Crystal record: Sr2PtZn (P21/m)

The starting structure is a guess, made by putting other elements into another crystal's structure, and relaxing or resizing it with learned potentials.

How was it computed?
r2SCAN: meta-GGA DFT (our DFT code), gave the structure
HSE06: hybrid DFT (our DFT code), at the r2SCAN geometry
PBEsol: plane-wave DFT (our DFT code), relaxed for itself
SevenNet-0: machine-learned potential, relaxed for itself

Computing times, on virtual CPUs of a shared AMD EPYC server
Method | k-points | One run
r2SCAN (our DFT code) | 7×9×5 | 2.6 min on 1 CPU
r2SCAN (VASP) | 7×9×5 | not given
PBEsol (our DFT code) | 7×9×5 | 87 s on 1 CPU
r2SCAN+SOC (our DFT code) | 7×9×5 | 1.9 min on 4 CPUs
HSE06 (our DFT code) | 7×9×5 | 51 s on 12 CPUs
SevenNet-0 | n/a | under 1 s on 1 CPU
One run is the wall time to compute the 8-atom cell from scratch, at fixed geometry with those k-points, plus any analysis of its bands, orbitals and charges, which differs between methods.

HSE06 tends to make a metal's bands too wide and its moments too large, so a GGA is often nearer to measurement. The density of states is a broadened average over interpolated bands, and can be 20% or more from the value at the Fermi level itself.

What does the calculation predict?
Property | r2SCAN | HSE06 | PBEsol | SevenNet-0
Formation energy (eV/atom) | −0.643 | n/a | −0.552 | −0.609
Volume per atom (Å³) | 28.59 | n/a | 27.54 | 28.96
Bulk modulus (GPa) | n/a | n/a | 38 | 34
Density of states at E_F (states/eV per atom) | 0.52 | 0.44 | 0.54 | n/a
Shear modulus (GPa) | n/a | n/a | 19 | 12
Debye temperature from elasticity (K) | n/a | n/a | 186 | 149
Highest phonon at Γ (cm⁻¹) | n/a | n/a | 171 | 137

It has no band gap in r2SCAN. It has none in HSE06 either.

What is known of its stability?
At 0 K, PBEsol finds no imaginary vibration at the zone centre.

Where are the atoms?
data_Sr2PtZn
_symmetry_space_group_name_H-M 'P21/m'
_symmetry_Int_Tables_number 11
_cell_length_a 6.162
_cell_length_b 4.448
_cell_length_c 8.813
_cell_angle_alpha 90
_cell_angle_beta 108.77
_cell_angle_gamma 90
loop_
_atom_site_label
_atom_site_fract_x
_atom_site_fract_y
_atom_site_fract_z
Zn1 0.3399 0.25 0.7237
Sr1 0.2 0.75 0.4247
Sr2 0.2758 0.25 0.0666
Pt1 0.8308 0.25 0.2222